Relaxed structures from a DFT study of a regular Si-Si bond near the interface of SiO2 on Si(001)

They can include metastable forms and reference structures, such as a clean host or a free molecule. Learned potentials proposed many of the starting structures, and made any amorphous part.

A reaction's end (ClH7O86Si166), relaxed in r2SCAN:
260
Lattice="12.1738 0 0 0 12.1738 0 -0.3008 0.1299 29.8115" pbc="T T T"
O 1.081 8.402 -0.002
Si 9.388 11.286 0.141
O 3.861 1.397 0.198
O 5.938 6.035 0.169
Si 2.564 8.996 0.437
O 10.477 10.158 0.504
Si 2.315 0.935 0.567
Si 11.815 7.78 0.553
Si 7.144 10.58 0.621
Si 5.343 1.936 0.676
Si 4.419 5.512 0.662
Si 9.652 3.224 0.938
Si 12.03 3.808 0.86
Si 7.337 6.536 0.875
O 9.89 0.295 1.103
Si 2.381 11.002 1.716
Si 3.535 7.336 1.846
Si 6.154 0.091 1.931
Si 12.117 5.899 1.888
Si 7.232 8.619 1.937
Si 10.965 9.465 1.924
Si 1.197 2.364 2.086
Si 4.833 3.708 2.089
Si 8.461 4.882 2.077
Si 9.686 1.38 2.308
Si 1.752 6.646 3.246
Si 0.56 10.426 3.191
Si 4.224 11.571 3.171
Si 5.357 7.983 3.254
Si 9.092 9.082 3.329
Si 2.981 3.105 3.396
Si 6.657 4.252 3.435
Si 10.304 5.563 3.366
Si 7.821 0.668 3.48
Si 11.619 1.736 3.525
Si 3.6 1.196 4.628
Si 1.149 8.545 4.555
Si 4.786 9.792 4.638
Si 10.915 3.678 4.695
Si 2.378 4.925 4.722
Si 6.023 6.159 4.66
Si 8.464 10.933 4.689
Si 7.22 2.46 4.826
Si 9.686 7.329 4.76
Si -0.017 12.074 4.786
Si 4.215 5.526 6.047
Si 11.546 7.964 6.031
Si 2.957 9.144 5.98
Si 6.622 10.343 6.032
Si 1.813 0.591 6.059
Si 5.365 1.816 6.078
Si 9.095 3.07 6.082
Si 0.547 4.301 6.061
Si 7.834 6.721 6.066
Si 10.278 11.526 6.078
Si 9.69 1.218 7.404
Si 1.163 2.447 7.385
Si 4.788 3.673 7.4
Si 8.45 4.89 7.425
Si -0.054 6.127 7.403
Si 3.588 7.346 7.392
Si 7.226 8.536 7.426
Si 10.893 9.732 7.446
Si 2.386 10.944 7.405
Si 6.017 12.168 7.41
Si 7.85 0.624 8.751
Si 11.511 1.845 8.753
Si 2.971 3.071 8.758
Si 6.615 4.265 8.768
Si 10.288 5.51 8.761
Si 1.77 6.717 8.758
Si 5.407 7.922 8.783
Si 9.057 9.123 8.794
Si 0.55 10.376 8.773
Si 4.196 11.552 8.77
Si 3.576 1.231 10.101
Si 7.243 2.447 10.121
Si 10.908 3.678 10.116
Si 2.382 4.89 10.124
Si 5.999 6.079 10.148
Si 1.137 8.534 10.108
Si 4.801 9.746 10.135
Si 8.451 10.981 10.116
Si -0.061 12.213 10.126
Si 9.647 7.285 10.153
Si 1.758 0.647 11.489
Si 5.401 1.832 11.454
Si 9.069 3.091 11.474
Si 0.576 4.265 11.482
Si 4.177 5.483 11.531
Si 7.823 6.663 11.524
Si 11.489 7.912 11.469
Si 2.96 9.122 11.457
Si 6.623 10.38 11.476
Si 10.272 11.611 11.467
Si 9.684 1.283 12.826
Si -0.028 6.089 12.819
Si 7.194 8.533 12.803
Si 10.836 9.751 12.778
Si 2.338 10.947 12.778
Si 5.999 12.208 12.834
Si 1.196 2.469 12.896
Si 4.81 3.623 12.855
Si 8.448 4.848 12.931
Si 3.538 7.332 12.868
Si 8.994 9.182 14.133
Si 0.501 10.312 14.096
Si 4.143 11.542 14.14
Si 7.831 0.728 14.164
Si 11.502 1.89 14.209
Si 10.36 5.501 14.192
Si 5.377 7.962 14.179
Si 3.054 3.001 14.296
Si 6.576 4.206 14.287
Si 1.739 6.684 14.261
Si 9.716 7.384 15.448
Si 8.369 11.051 15.446
Si -0.105 12.142 15.42
Si 5.971 6.142 15.502
Si 3.589 1.091 15.638
Si 10.933 3.698 15.629
Si 2.504 4.879 15.611
Si 1.044 8.534 15.565
Si 4.773 9.77 15.556
Si 7.144 2.367 15.748
Si 7.939 6.557 16.66
Si 10.279 11.428 16.731
Si 1.764 0.102 16.81
Si 2.821 9.355 16.816
Si 6.44 10.906 16.787
Si 8.897 3.52 16.859
Si 0.682 4.313 16.936
Si 11.243 8.449 16.896
Si 5.534 1.025 17.013
Si 4.296 5.564 17.032
O 8.296 5.027 17.125
O 10.735 9.948 17.265
O 2.318 10.822 17.324
O 0.397 5.771 17.609
H 4.78 4.343 17.744
H 10.037 0.141 17.9
O 7.826 7.579 17.927
O 1.238 0.758 18.206
O 1.045 3.346 18.202
O 3.049 8.43 18.16
O 6.89 10.129 18.176
O 9.267 3.046 18.383
O 11.323 7.825 18.404
Si 4.114 7.303 18.657
Si 11.689 6.324 18.844
Si 7.015 8.645 18.821
O 10.356 5.435 18.971
O 5.514 8.065 18.974
Si 1.568 2.08 19.057
Si 4.593 1.311 19.214
O 3.181 2.154 19.256
Si 9.641 4.111 19.556
O 4.318 11.983 19.812
O 3.642 6.742 20.128
O 5.609 2.103 20.198
O 0.377 6.314 20.19
O 7.826 8.777 20.208
O 8.304 4.585 20.3
O 0.759 1.981 20.455
O 10.703 3.397 20.506
H 2.088 11.025 20.564
O 5.958 5.663 20.721
Si 3.427 11.354 21.043
O 10.577 0.854 21.145
O 7.989 1.454 21.088
H 2.314 8.019 21.105
O 8.702 11.121 21.104
Si 11.507 2.191 21.189
Si 7.205 4.91 21.415
Si 4.631 6.335 21.367
Si 6.54 2.019 21.518
Si 8.073 9.689 21.523
Si 9.095 0.412 21.645
Si 0.452 6.966 21.663
O 4.115 10.021 21.653
O 1.615 8.08 21.764
O 11.208 7.652 22.015
O 6.712 3.522 22.095
O 3.347 0.294 22.217
O 5.048 7.658 22.191
O 6.642 9.847 22.244
O 3.895 5.232 22.285
O 7.765 5.892 22.571
O 9.09 9.025 22.567
Si 5.186 9.229 22.561
O 5.85 1.08 22.653
O 11.754 2.66 22.719
O 0.688 5.73 22.674
O 3.84 2.659 23.103
O 9.894 4.534 23.116
Si 4.316 1.122 23.202
Si 10.296 8.199 23.221
O 9.013 0.473 23.262
Si 3.759 4.2 23.527
Si 8.854 5.611 23.735
Si 10.929 3.513 23.823
O 9.655 6.972 24.079
O 2.327 4.42 24.225
Si 0.992 5.307 24.191
O 11.217 9.097 24.212
O 4.971 9.421 24.164
O 11.316 0.264 24.431
Si 9.843 0.911 24.568
O 4.902 4.501 24.634
O 4.231 0.477 24.692
O 10.032 2.509 24.713
O -0.214 4.363 24.736
O 8.115 4.969 25.017
O 1.689 12.006 24.959
O 1.154 6.632 25.087
O 4.791 7.059 25.093
Si 5.414 8.513 25.44
Si 0.209 12.152 25.596
O 7.026 8.545 25.667
Si 3.072 0.114 25.765
Si 4.817 5.612 25.804
Si 11.127 9.369 25.815
O 9.115 0.384 25.885
O 9.543 9.442 26.101
O 11.906 10.733 26.255
Si 1.069 7.368 26.523
O 0.293 1.281 26.601
Si 7.667 5.179 26.552
O 11.803 8.117 26.614
O 2.198 8.526 26.59
O 2.889 1.396 26.748
O 3.518 5.317 26.699
O 6.124 5.613 26.723
Si 8.04 9.307 26.693
O 3.288 11.007 26.722
O 4.776 8.964 26.859
O 7.439 10.808 26.882
O 8.566 6.438 27.031
Si 8.284 12.156 27.187
Si 3.305 9.489 27.27
O 7.675 3.783 27.364
Si 1.533 1.919 27.476
O 7.315 1.19 27.63
O 1.701 3.546 27.596
O 1.289 6.214 27.663
Si 2.396 5.013 27.811
O 8.237 8.582 28.134
Si 7.369 2.603 28.421
Si 9.126 7.18 28.39
O 9.304 11.833 28.403
Cl 10.129 5.214 28.722
O 1.283 1.235 28.928
O 3.109 9.436 28.877
O 10.418 7.867 29.136
O 5.945 2.66 29.233
H 6.041 10.492 29.202
H 0.127 3.936 29.315
O 3.148 5.133 29.25
O 8.594 2.649 29.464
H 8.056 6.689 29.488

A reaction's end (ClH7O86Si166), relaxed in HSE06:
260
Lattice="12.1738 0 0 0 12.1738 0 -0.3008 0.1299 29.8115" pbc="T T T"
O 5.982 6.097 0.149
O 0.961 8.332 0.051
Si 9.369 11.29 0.143
O 3.794 1.38 0.276
Si 2.456 8.958 0.433
O 10.432 10.144 0.529
Si 2.242 0.928 0.58
Si 5.275 1.92 0.723
Si 4.491 5.569 0.655
Si 7.463 6.651 0.717
Si 11.716 7.7 0.68
Si 7.129 10.592 0.666
Si 11.934 3.951 0.838
O 9.868 0.359 1.029
Si 9.56 3.323 0.953
Si 2.319 10.989 1.716
Si 3.517 7.351 1.849
Si 6.114 0.095 1.958
Si 1.12 2.441 2.007
Si 7.201 8.618 1.972
Si 10.908 9.461 1.961
Si 4.825 3.75 2.084
Si 8.422 5.007 2.085
Si 12.09 5.912 2.065
Si 9.669 1.423 2.256
Si 0.519 10.429 3.202
Si 4.173 11.572 3.172
Si 2.931 3.154 3.345
Si 1.772 6.667 3.302
Si 5.32 8.027 3.266
Si 6.641 4.303 3.432
Si 10.239 5.587 3.449
Si 9.039 9.115 3.364
Si 7.806 0.71 3.461
Si 11.585 1.791 3.491
Si 3.55 1.232 4.586
Si 1.129 8.569 4.58
Si 10.874 3.693 4.723
Si 2.366 4.93 4.747
Si 5.988 6.196 4.661
Si 4.747 9.819 4.655
Si 8.44 10.982 4.695
Si 7.202 2.501 4.811
Si 9.643 7.375 4.805
Si -0.048 12.118 4.758
Si 1.783 0.624 6.04
Si 5.332 1.847 6.04
Si 11.523 7.99 6.048
Si 2.93 9.174 6.002
Si 6.592 10.383 6.03
Si 9.061 3.087 6.1
Si 0.521 4.319 6.067
Si 4.201 5.544 6.059
Si 7.789 6.753 6.084
Si 10.258 11.569 6.072
Si 5.983 0.034 7.394
Si 9.665 1.242 7.414
Si 1.141 2.468 7.383
Si 4.774 3.689 7.395
Si 8.424 4.918 7.428
Si 12.098 6.148 7.407
Si 3.564 7.367 7.396
Si 7.196 8.575 7.428
Si 10.875 9.77 7.441
Si 2.356 10.982 7.402
Si 7.819 0.649 8.745
Si 2.954 3.09 8.749
Si 11.491 1.87 8.753
Si 6.596 4.283 8.768
Si 10.266 5.533 8.758
Si 1.749 6.737 8.758
Si 5.383 7.951 8.782
Si 9.037 9.154 8.785
Si 0.527 10.409 8.772
Si 4.17 11.587 8.761
Si -0.08 0.068 10.125
Si 3.557 1.258 10.099
Si 7.227 2.469 10.119
Si 10.892 3.703 10.111
Si 2.367 4.909 10.116
Si 5.981 6.102 10.138
Si 9.63 7.312 10.141
Si 1.117 8.559 10.098
Si 4.779 9.778 10.124
Si 8.43 11.007 10.106
Si 5.387 1.854 11.447
Si 2.941 9.147 11.442
Si 1.741 0.672 11.484
Si 9.056 3.111 11.466
Si 0.562 4.284 11.472
Si 4.163 5.503 11.52
Si 7.809 6.683 11.51
Si 11.472 7.933 11.456
Si 6.605 10.405 11.462
Si 10.253 11.636 11.457
Si 5.992 0.057 12.823
Si 9.672 1.306 12.819
Si 4.799 3.646 12.845
Si -0.041 6.108 12.804
Si 3.524 7.355 12.847
Si 7.181 8.556 12.781
Si 10.825 9.774 12.76
Si 2.325 10.969 12.763
Si 1.18 2.492 12.89
Si 8.437 4.868 12.918
Si 8.983 9.207 14.106
Si 0.493 10.325 14.078
Si 4.137 11.557 14.117
Si 7.822 0.754 14.155
Si 11.489 1.907 14.204
Si 10.35 5.514 14.177
Si 1.73 6.702 14.238
Si 5.367 7.984 14.153
Si 3.045 3.018 14.281
Si 6.567 4.228 14.274
Si 9.713 7.409 15.413
Si 8.367 11.072 15.425
Si -0.106 12.153 15.401
Si 5.966 6.169 15.476
Si 1.047 8.548 15.546
Si 4.769 9.788 15.531
Si 3.589 1.101 15.611
Si 10.915 3.714 15.627
Si 2.498 4.9 15.589
Si 7.135 2.393 15.74
Si 7.936 6.6 16.627
Si 10.28 11.437 16.709
Si 1.776 0.097 16.777
Si 2.831 9.353 16.803
Si 6.436 10.927 16.758
Si 8.873 3.562 16.868
Si 0.679 4.323 16.912
Si 11.244 8.462 16.866
Si 5.529 1.037 16.987
Si 4.299 5.574 17.001
O 8.285 5.074 17.099
O 10.734 9.957 17.235
O 2.324 10.821 17.299
O 0.39 5.771 17.593
H 4.787 4.348 17.698
H 10.038 0.144 17.881
O 7.842 7.633 17.884
O 3.075 8.42 18.141
O 1.265 0.763 18.169
O 1.061 3.345 18.162
O 6.875 10.158 18.153
O 9.193 3.114 18.411
O 11.329 7.837 18.371
Si 4.145 7.299 18.64
Si 11.694 6.343 18.823
Si 7.025 8.678 18.793
O 5.538 8.069 18.943
Si 1.592 2.085 19.014
O 10.358 5.464 18.972
Si 4.602 1.317 19.198
O 3.2 2.174 19.221
Si 9.653 4.149 19.576
O 4.306 12.005 19.816
O 3.724 6.72 20.122
O 5.628 2.094 20.182
O 0.393 6.333 20.159
O 7.828 8.814 20.184
O 0.782 1.961 20.408
O 10.752 3.39 20.447
O 8.409 4.643 20.449
H 2.121 11 20.626
O 6.083 5.736 20.797
O 10.583 0.848 21.096
O 7.999 1.448 21.092
Si 11.528 2.171 21.125
H 2.403 7.98 21.053
O 8.716 11.124 21.122
Si 3.455 11.387 21.076
Si 4.707 6.357 21.38
Si 6.547 2.009 21.506
Si 7.264 4.917 21.527
Si 8.115 9.678 21.518
Si 9.115 0.416 21.635
Si 0.537 6.97 21.63
O 1.687 8.095 21.682
O 4.206 10.104 21.71
O 6.715 3.504 22.092
O 11.317 7.65 22.051
O 3.351 0.353 22.223
O 5.039 7.697 22.206
O 4.014 5.224 22.291
O 6.719 9.798 22.305
O 9.182 9.003 22.501
O 5.864 1.069 22.643
O 0.831 5.718 22.607
Si 5.233 9.251 22.603
O 11.768 2.627 22.656
O 7.753 5.802 22.791
Si 4.343 1.132 23.224
O 3.91 2.68 23.181
O 9.94 4.542 23.19
Si 10.376 8.215 23.216
O 9.067 0.501 23.255
Si 3.891 4.232 23.563
Si 11.02 3.503 23.778
Si 8.941 5.621 23.873
Si 1.1 5.321 24.137
O 9.73 7.007 24.085
O 11.255 9.125 24.229
O 5.008 9.424 24.204
O 2.473 4.513 24.263
O 11.337 0.204 24.46
Si 9.889 0.89 24.573
O -0.07 4.317 24.642
O 4.259 0.451 24.697
O 10.152 2.49 24.709
O 5.054 4.53 24.651
O 1.147 6.656 25.023
O 1.729 11.955 24.963
O 4.798 7.062 25.137
O 8.405 5.091 25.293
Si 5.436 8.507 25.475
Si 0.256 12.11 25.609
O 7.057 8.511 25.659
Si 4.943 5.621 25.842
Si 11.175 9.343 25.84
Si 3.105 12.257 25.775
O 9.113 0.468 25.902
O 9.59 9.404 26.129
O -0.23 10.709 26.29
H 10.369 3.029 26.371
Si 1.124 7.348 26.479
O 2.255 8.504 26.524
O 0.356 1.256 26.575
O 11.866 8.1 26.63
O 6.275 5.76 26.723
Si 8.072 9.296 26.657
O 3.318 10.984 26.74
O 2.924 1.362 26.756
Si 7.749 5.111 26.768
O 3.687 5.225 26.752
O 7.483 10.798 26.803
O 4.806 8.961 26.899
Si 8.307 12.133 27.192
O 7.446 3.611 27.264
Si 3.312 9.464 27.276
Si 1.573 1.903 27.48
Cl 10.724 3.623 27.466
O 1.804 3.518 27.639
O 1.4 6.175 27.577
O 7.311 1.087 27.745
Si 2.502 4.987 27.813
O 8.678 5.988 27.758
O 8.159 8.56 28.091
Si 7.258 2.541 28.447
O 9.325 11.753 28.386
Si 8.718 7.218 28.829
O 1.271 1.209 28.913
O 2.999 9.383 28.863
O 5.834 2.573 29.23
H 6.042 10.507 29.234
H 0.002 4.411 29.317
O 3.19 5.18 29.268
O 10.248 7.456 29.371
O 8.457 2.818 29.477

A reaction's end (ClH7O86Si166), relaxed in HSE06:
260
Lattice="12.1738 0 0 0 12.1738 0 -0.3008 0.1299 29.8115" pbc="T T T"
O 1.072 8.377 0.024
H 8.799 6.715 0.1
Si 9.358 11.286 0.143
O 3.787 1.384 0.24
Si 2.538 9 0.468
O 10.353 10.066 0.483
Si 2.234 0.947 0.566
Si 11.841 7.718 0.589
Si 7.097 10.629 0.635
Si 5.284 1.906 0.662
O 5.453 6.644 0.654
Si 11.857 3.924 0.782
Si 4.147 5.629 0.843
Si 9.502 3.286 0.932
Si 7.088 6.514 0.891
O 9.904 0.28 1.103
Si 2.319 11.02 1.72
Si 7.173 8.646 1.918
Si 10.897 9.416 1.903
Si 6.083 0.105 1.961
Si 1.078 2.448 1.979
Si 4.783 3.731 2.046
Si 12.024 5.906 2.002
Si 3.321 7.41 2.048
Si 8.345 4.951 2.142
Si 9.641 1.405 2.267
Si 0.48 10.429 3.172
Si 4.153 11.581 3.189
Si 2.893 3.146 3.329
Si 5.279 8.029 3.278
Si 9.021 9.087 3.327
Si 10.191 5.583 3.433
Si 1.587 6.694 3.405
Si 7.776 0.697 3.466
Si 11.555 1.806 3.49
Si 6.561 4.264 3.464
Si 3.507 1.235 4.595
Si 1.021 8.607 4.639
Si 10.847 3.702 4.72
Si 2.314 4.922 4.746
Si 5.942 6.19 4.669
Si 4.722 9.818 4.671
Si 8.413 10.956 4.677
Si 12.087 12.116 4.74
Si 7.153 2.471 4.83
Si 9.6 7.366 4.8
Si 1.74 0.612 6.038
Si 2.885 9.171 6.004
Si 6.568 10.378 6.036
Si 5.286 1.833 6.059
Si 9.025 3.088 6.092
Si 0.486 4.307 6.08
Si 4.151 5.543 6.059
Si 7.751 6.741 6.083
Si 11.442 8.006 6.092
Si 10.222 11.563 6.063
Si 9.63 1.24 7.405
Si 1.102 2.454 7.391
Si 4.736 3.688 7.397
Si 8.391 4.912 7.43
Si 12.06 6.146 7.412
Si 3.521 7.363 7.4
Si 7.162 8.566 7.431
Si 2.319 10.977 7.407
Si 5.952 12.197 7.405
Si 10.816 9.784 7.471
Si 7.789 0.646 8.746
Si 11.453 1.858 8.756
Si 2.92 3.081 8.752
Si 6.562 4.278 8.769
Si 10.233 5.525 8.763
Si 1.712 6.732 8.766
Si 5.346 7.944 8.783
Si 8.987 9.153 8.805
Si 0.492 10.403 8.78
Si 4.137 11.575 8.767
Si 12.062 0.06 10.132
Si 3.53 1.25 10.102
Si 7.199 2.465 10.12
Si 10.862 3.695 10.114
Si 2.337 4.901 10.119
Si 5.952 6.097 10.14
Si 9.6 7.307 10.147
Si 1.086 8.554 10.105
Si 4.747 9.768 10.131
Si 8.392 11.008 10.119
Si 5.362 1.847 11.45
Si 1.714 0.664 11.487
Si 9.03 3.104 11.47
Si 0.535 4.274 11.476
Si 4.136 5.494 11.523
Si 7.781 6.675 11.515
Si 11.444 7.925 11.462
Si 2.913 9.137 11.45
Si 6.571 10.4 11.472
Si 10.224 11.626 11.464
Si 9.649 1.298 12.821
Si 4.78 3.638 12.848
Si -0.062 6.1 12.806
Si 7.157 8.549 12.785
Si 10.802 9.765 12.768
Si 2.3 10.962 12.768
Si 5.966 12.227 12.832
Si 1.159 2.483 12.894
Si 8.415 4.861 12.921
Si 3.502 7.346 12.853
Si 8.961 9.195 14.111
Si 0.472 10.317 14.086
Si 4.113 11.55 14.123
Si 7.802 0.748 14.159
Si 11.47 1.893 14.206
Si 10.332 5.504 14.179
Si 1.709 6.692 14.243
Si 5.347 7.972 14.159
Si 3.028 3.007 14.282
Si 6.55 4.218 14.279
Si 9.698 7.397 15.417
Si 8.351 11.064 15.425
Si -0.123 12.144 15.412
Si 5.956 6.159 15.483
Si 4.75 9.78 15.534
Si 3.574 1.094 15.618
Si 10.906 3.704 15.624
Si 2.487 4.891 15.588
Si 1.031 8.539 15.553
Si 7.125 2.387 15.748
Si 7.927 6.586 16.636
Si 10.261 11.425 16.716
Si 1.764 0.089 16.785
Si 2.816 9.343 16.81
Si 6.42 10.922 16.753
Si 8.873 3.552 16.873
Si 0.672 4.308 16.91
Si 11.228 8.45 16.871
Si 5.519 1.029 16.991
Si 4.287 5.564 17.004
O 8.281 5.062 17.115
O 10.712 9.943 17.24
O 2.308 10.811 17.306
O 0.374 5.764 17.571
H 4.772 4.337 17.701
H 10.016 0.129 17.89
O 7.837 7.627 17.887
O 3.068 8.409 18.147
O 6.864 10.154 18.146
O 1.264 0.762 18.177
O 1.063 3.342 18.168
O 9.226 3.094 18.405
O 11.32 7.824 18.375
Si 4.143 7.29 18.641
Si 11.702 6.331 18.819
Si 7.02 8.677 18.79
O 5.535 8.065 18.941
Si 1.6 2.083 19.02
O 10.374 5.447 18.993
Si 4.609 1.31 19.209
O 3.209 2.171 19.222
Si 9.676 4.121 19.583
O 4.31 12.002 19.832
O 0.439 6.323 20.13
O 3.737 6.706 20.125
O 5.643 2.083 20.188
O 7.825 8.829 20.176
O 0.805 1.955 20.421
O 8.407 4.602 20.427
O 10.771 3.37 20.461
H 2.139 10.975 20.651
O 6.098 5.726 20.802
H 2.453 7.96 21.042
O 10.611 0.85 21.137
O 8.02 1.456 21.109
O 8.719 11.137 21.131
Si 3.474 11.368 21.095
Si 11.562 2.171 21.16
Si 4.72 6.34 21.383
Si 6.562 2.007 21.516
Si 7.285 4.902 21.519
Si 8.131 9.682 21.512
Si 0.582 6.954 21.604
Si 9.134 0.422 21.659
O 1.735 8.075 21.669
O 4.24 10.085 21.712
O 11.366 7.651 22.008
O 6.719 3.503 22.101
O 5.056 7.673 22.217
O 3.371 0.321 22.255
O 4.017 5.207 22.289
O 6.747 9.773 22.327
O 9.222 8.999 22.46
O 0.864 5.697 22.581
Si 5.258 9.228 22.611
O 5.875 1.071 22.653
O 11.846 2.639 22.68
O 7.821 5.792 22.76
O 10.057 4.557 23.086
Si 4.358 1.124 23.24
O 3.896 2.665 23.183
Si 10.427 8.227 23.169
O 9.085 0.5 23.275
Si 3.891 4.218 23.563
Si 11.066 3.512 23.794
Si 9.051 5.606 23.794
O 9.796 7.012 24.041
Si 1.127 5.342 24.123
O 11.302 9.163 24.166
O 5.022 9.389 24.212
O 2.49 4.519 24.29
O 11.397 0.262 24.423
Si 9.935 0.928 24.571
O 5.062 4.504 24.64
O 4.295 0.46 24.723
O 10.165 2.521 24.695
O -0.054 4.369 24.671
O 1.23 6.726 24.936
O 1.772 11.965 25.002
O 8.603 4.986 25.2
O 4.8 7.041 25.209
Si 5.468 8.486 25.485
O 7.095 8.484 25.628
Si 0.283 12.157 25.596
Si 5.038 5.578 25.845
Si 11.232 9.37 25.777
Si 3.149 12.268 25.809
O 9.202 0.404 25.892
O 9.648 9.357 26.079
O -0.226 10.751 26.257
Si 1.211 7.393 26.404
O 6.491 5.713 26.504
O -0.222 8.136 26.548
O 2.336 8.545 26.535
O 0.37 1.311 26.56
Si 8.14 9.229 26.618
Si 7.931 5.011 26.659
O 2.954 1.38 26.779
O 7.573 10.723 26.843
O 3.382 11.009 26.79
O 3.869 5.165 26.881
O 4.886 8.983 26.915
O 7.621 3.499 27.14
Si 8.377 12.089 27.171
Si 3.397 9.483 27.313
Si 1.593 1.928 27.472
O 1.478 6.183 27.456
O 1.809 3.546 27.614
O 8.977 5.879 27.59
O 7.337 1.025 27.661
Si 2.547 4.999 27.801
O 8.276 8.395 28.011
Si 7.321 2.477 28.368
O 9.371 11.786 28.407
Si 9.125 7.146 28.588
O 1.258 1.239 28.901
O 3.115 9.376 28.908
O 10.627 7.495 29.061
O 5.884 2.42 29.153
H -0.207 4.292 29.186
Cl 6.652 5.141 29.202
H 6.015 10.542 29.202
O 3.04 5.234 29.327
O 8.539 2.715 29.403
